Relaxed structures from a DFT study of GeCl4 adsorbed on amorphous Al2O3 with 7.2 OH per nm²

They can include metastable forms and reference structures, such as a clean host or a free molecule. Learned potentials proposed many of the starting structures, and made any amorphous part.

A slab (Al36Cl4GeH14O61), relaxed in r2SCAN+rVV10 with the first 52 atoms held:
116
Lattice="10.3634 0 0 -0.0736 10.699 0 0 0 33" pbc="T T F"
H 0.559 4.656 5
H 9.607 0.713 5.199
H 5.632 10.403 5.731
O 0.467 5.129 5.829
O 9.748 10.666 5.761
H 9.216 6.821 6.071
O 5.081 10.394 6.52
H 5.85 3.325 6.611
H 1.074 0.032 6.696
O 8.667 6.339 6.703
O 9.895 2.857 6.856
O 7.309 9.059 6.923
O 7.394 1.112 7.008
O 5.21 2.731 7.013
O 2.407 3.369 7.13
Al 9.449 4.684 7.081
Al 1.776 5.05 7.104
O 2.843 6.349 7.106
Al 8.641 10.293 7.097
O 1.708 0.529 7.281
Al 1.059 2.227 7.485
Al 5.694 1.061 7.626
O 7.882 4.029 7.639
O 9.609 8.793 7.656
Al 5.698 9.097 7.78
Al 8.473 2.212 7.85
Al 8.071 7.673 7.858
O 3.776 9.044 8.201
Al 3.864 3.176 8.336
O 0.419 4.942 8.326
O 9.387 0.712 8.424
Al 3.141 7.388 8.432
O 4.031 1.361 8.509
O 6.329 7.542 8.528
Al 2.936 10.63 8.5
O 5.972 10.427 8.972
Al 6.879 4.149 9.114
O 0.801 2.328 9.245
O 5.134 4.168 9.174
Al 10.305 8.272 9.16
O 1.593 7.613 9.329
O 9.011 7.104 9.36
O 7.605 2.534 9.503
O 2.728 4.054 9.619
Al 0.226 0.58 9.739
O 4.096 6.629 9.674
Al 0.954 4.024 9.782
O 1.936 10.629 9.955
O 7.274 5.504 10.122
Al 5.875 6.843 10.183
O 9.971 9.604 10.252
Al 4.009 4.947 10.604
Al 5.883 10.121 10.641
Al 8.891 5.934 10.702
O 10.057 4.553 10.948
Al 8.016 1.81 11.091
Al 1.991 7.275 11.081
O 9.737 1.308 11.212
O 6.369 8.454 11.198
O 4.386 10.547 11.5
O 6.884 0.547 11.58
O 2.475 5.651 11.57
O 5.238 5.97 11.616
O 0.278 7.435 11.669
Al 2.551 10.393 11.684
O 4.496 3.593 11.803
Al 10.1 9.139 11.901
O 2.751 8.53 12.063
O 7.625 3.106 12.195
O 2.298 1.446 12.267
O 8.614 5.931 12.509
O 0.895 10.231 12.532
Al 0.399 1.216 12.725
Al 3.512 2.535 12.796
Al 6.015 3.345 12.797
Al 9.684 4.359 12.81
Al 7.074 8.523 12.878
Al 5.358 0.226 13.045
O 8.823 8.618 12.962
Al 2.25 5.403 13.31
Al 5.142 6.152 13.319
O 0.188 2.888 13.355
O 5.076 1.909 13.491
O 0.543 5.516 13.525
Al 9.959 7.051 13.461
H 1.601 3.336 13.766
O 2.559 3.707 13.76
O 6.494 7.159 13.801
O 6.631 10.004 13.805
O 6.045 4.727 13.918
O 3.504 6.548 13.87
Al 2.866 8.336 13.938
O 3.897 9.984 13.901
O 9.415 0.844 13.955
Al 7.644 5.648 14.098
O 1.004 8.035 14.18
O 8.635 4.166 14.364
Al 9.219 2.515 14.698
Al 8.036 10.649 14.716
O 8.859 6.756 14.942
H 3.888 10.092 14.871
H 0.898 8.272 15.111
O 7.697 1.602 15.397
H 8.575 7.6 15.355
Cl 1.816 0.995 15.566
O 3.05 8.562 15.688
O 8.433 9.389 15.836
H 6.974 1.916 15.944
O 10.186 2.862 16.23
H 3.119 7.807 16.271
H 9.901 3.746 16.508
Cl 1.625 4.997 16.679
H 8.896 9.586 16.651
Ge 1.725 2.789 16.848
Cl 3.95 2.846 16.994
Cl 1.186 2.22 18.833

A slab (Al36Cl4GeH14O61), relaxed in r2SCAN+rVV10 with the first 52 atoms held:
116
Lattice="10.3634 0 0 -0.0736 10.699 0 0 0 33" pbc="T T F"
H 0.559 4.656 5
H 9.607 0.713 5.199
H 5.632 10.403 5.731
O 0.467 5.129 5.829
O 9.748 10.666 5.761
H 9.216 6.821 6.071
O 5.081 10.394 6.52
H 5.85 3.325 6.611
H 1.074 0.032 6.696
O 8.667 6.339 6.703
O 9.895 2.857 6.856
O 7.309 9.059 6.923
O 7.394 1.112 7.008
O 5.21 2.731 7.013
O 2.407 3.369 7.13
Al 9.449 4.684 7.081
Al 1.776 5.05 7.104
O 2.843 6.349 7.106
Al 8.641 10.293 7.097
O 1.708 0.529 7.281
Al 1.059 2.227 7.485
Al 5.694 1.061 7.626
O 7.882 4.029 7.639
O 9.609 8.793 7.656
Al 5.698 9.097 7.78
Al 8.473 2.212 7.85
Al 8.071 7.673 7.858
O 3.776 9.044 8.201
Al 3.864 3.176 8.336
O 0.419 4.942 8.326
O 9.387 0.712 8.424
Al 3.141 7.388 8.432
O 4.031 1.361 8.509
O 6.329 7.542 8.528
Al 2.936 10.63 8.5
O 5.972 10.427 8.972
Al 6.879 4.149 9.114
O 0.801 2.328 9.245
O 5.134 4.168 9.174
Al 10.305 8.272 9.16
O 1.593 7.613 9.329
O 9.011 7.104 9.36
O 7.605 2.534 9.503
O 2.728 4.054 9.619
Al 0.226 0.58 9.739
O 4.096 6.629 9.674
Al 0.954 4.024 9.782
O 1.936 10.629 9.955
O 7.274 5.504 10.122
Al 5.875 6.843 10.183
O 9.971 9.604 10.252
Al 4.009 4.947 10.604
Al 5.877 10.121 10.64
Al 8.893 5.934 10.704
O 10.067 4.56 10.956
Al 8.01 1.808 11.092
Al 1.99 7.28 11.08
O 9.732 1.31 11.206
O 6.365 8.45 11.191
O 4.381 10.549 11.497
O 6.879 0.545 11.58
O 2.468 5.65 11.559
O 5.236 5.97 11.616
O 0.281 7.437 11.678
Al 2.547 10.398 11.687
O 4.483 3.602 11.814
Al 10.099 9.142 11.903
O 2.751 8.53 12.066
O 7.606 3.096 12.201
O 2.291 1.454 12.274
O 8.625 5.935 12.512
O 0.893 10.239 12.527
Al 0.388 1.224 12.723
Al 3.502 2.541 12.804
Al 6.004 3.343 12.808
Al 9.703 4.369 12.824
Al 7.07 8.518 12.868
Al 5.352 0.228 13.043
O 8.819 8.621 12.959
Al 2.255 5.4 13.29
Al 5.138 6.152 13.318
O 0.168 2.886 13.356
O 5.059 1.909 13.495
Al 9.96 7.062 13.471
O 0.558 5.527 13.562
O 2.586 3.723 13.803
O 6.494 7.154 13.794
O 6.615 9.989 13.794
O 9.393 0.831 13.932
H 1.655 3.341 13.9
O 6.037 4.728 13.926
O 3.496 6.544 13.866
Al 2.864 8.339 13.943
O 3.882 9.999 13.897
Al 7.642 5.654 14.098
O 0.998 8.059 14.19
O 8.632 4.175 14.359
Al 9.162 2.502 14.666
Al 8.028 10.624 14.7
O 8.856 6.762 14.944
H 3.882 10.091 14.869
H 0.842 8.4 15.08
O 7.635 1.582 15.334
H 8.58 7.609 15.363
Cl 1.889 0.976 15.544
O 3.108 8.567 15.677
O 8.448 9.366 15.812
H 7.066 1.84 16.06
O 10.099 2.764 16.201
H 3.059 7.853 16.311
H 10.189 3.708 16.388
H 8.859 9.607 16.647
Ge 1.038 1.811 17.387
Cl 1.582 3.822 18.031
Cl 9.68 0.758 18.204
Cl 2.512 0.811 18.679

A slab (Al36Cl4GeH14O61), relaxed in r2SCAN+rVV10 with the first 52 atoms held:
116
Lattice="10.3634 0 0 -0.0736 10.699 0 0 0 33" pbc="T T F"
H 0.559 4.656 5
H 9.607 0.713 5.199
H 5.632 10.403 5.731
O 0.467 5.129 5.829
O 9.748 10.666 5.761
H 9.216 6.821 6.071
O 5.081 10.394 6.52
H 5.85 3.325 6.611
H 1.074 0.032 6.696
O 8.667 6.339 6.703
O 9.895 2.857 6.856
O 7.309 9.059 6.923
O 7.394 1.112 7.008
O 5.21 2.731 7.013
O 2.407 3.369 7.13
Al 9.449 4.684 7.081
Al 1.776 5.05 7.104
O 2.843 6.349 7.106
Al 8.641 10.293 7.097
O 1.708 0.529 7.281
Al 1.059 2.227 7.485
Al 5.694 1.061 7.626
O 7.882 4.029 7.639
O 9.609 8.793 7.656
Al 5.698 9.097 7.78
Al 8.473 2.212 7.85
Al 8.071 7.673 7.858
O 3.776 9.044 8.201
Al 3.864 3.176 8.336
O 0.419 4.942 8.326
O 9.387 0.712 8.424
Al 3.141 7.388 8.432
O 4.031 1.361 8.509
O 6.329 7.542 8.528
Al 2.936 10.63 8.5
O 5.972 10.427 8.972
Al 6.879 4.149 9.114
O 0.801 2.328 9.245
O 5.134 4.168 9.174
Al 10.305 8.272 9.16
O 1.593 7.613 9.329
O 9.011 7.104 9.36
O 7.605 2.534 9.503
O 2.728 4.054 9.619
Al 0.226 0.58 9.739
O 4.096 6.629 9.674
Al 0.954 4.024 9.782
O 1.936 10.629 9.955
O 7.274 5.504 10.122
Al 5.875 6.843 10.183
O 9.971 9.604 10.252
Al 4.009 4.947 10.604
Al 5.882 10.121 10.641
Al 8.891 5.934 10.702
O 10.057 4.552 10.948
Al 8.016 1.81 11.091
Al 1.991 7.275 11.081
O 9.737 1.308 11.213
O 6.369 8.454 11.198
O 4.386 10.547 11.5
O 6.884 0.547 11.58
O 2.475 5.651 11.569
O 5.238 5.97 11.616
O 0.278 7.435 11.669
Al 2.551 10.393 11.683
O 4.497 3.593 11.803
Al 10.1 9.139 11.901
O 2.751 8.53 12.062
O 7.626 3.106 12.195
O 2.298 1.445 12.266
O 8.614 5.93 12.509
O 0.895 10.231 12.532
Al 0.399 1.216 12.726
Al 3.512 2.534 12.796
Al 6.015 3.345 12.797
Al 9.683 4.358 12.81
Al 7.074 8.523 12.877
Al 5.358 0.226 13.044
O 8.823 8.617 12.961
Al 2.25 5.403 13.31
Al 5.142 6.151 13.319
O 0.188 2.888 13.356
O 5.076 1.909 13.49
O 0.542 5.516 13.524
Al 9.959 7.051 13.46
H 1.601 3.337 13.766
O 2.559 3.707 13.759
O 6.494 7.158 13.801
O 6.631 10.003 13.804
O 6.045 4.727 13.918
O 3.504 6.548 13.87
Al 2.866 8.335 13.938
O 3.899 9.982 13.902
O 9.415 0.843 13.955
Al 7.644 5.648 14.098
O 1.004 8.034 14.179
O 8.635 4.165 14.365
Al 9.218 2.514 14.698
Al 8.036 10.649 14.715
O 8.859 6.757 14.942
H 3.891 10.089 14.871
H 0.9 8.27 15.111
O 7.693 1.602 15.392
H 8.575 7.601 15.354
Cl 1.818 0.993 15.563
O 3.049 8.561 15.688
O 8.432 9.389 15.836
H 6.966 1.917 15.935
O 10.181 2.849 16.235
H 3.121 7.805 16.27
H 9.888 3.725 16.529
Cl 1.618 4.991 16.675
H 8.895 9.587 16.651
Ge 1.725 2.784 16.846
Cl 3.95 2.846 16.989
Cl 1.191 2.213 18.832
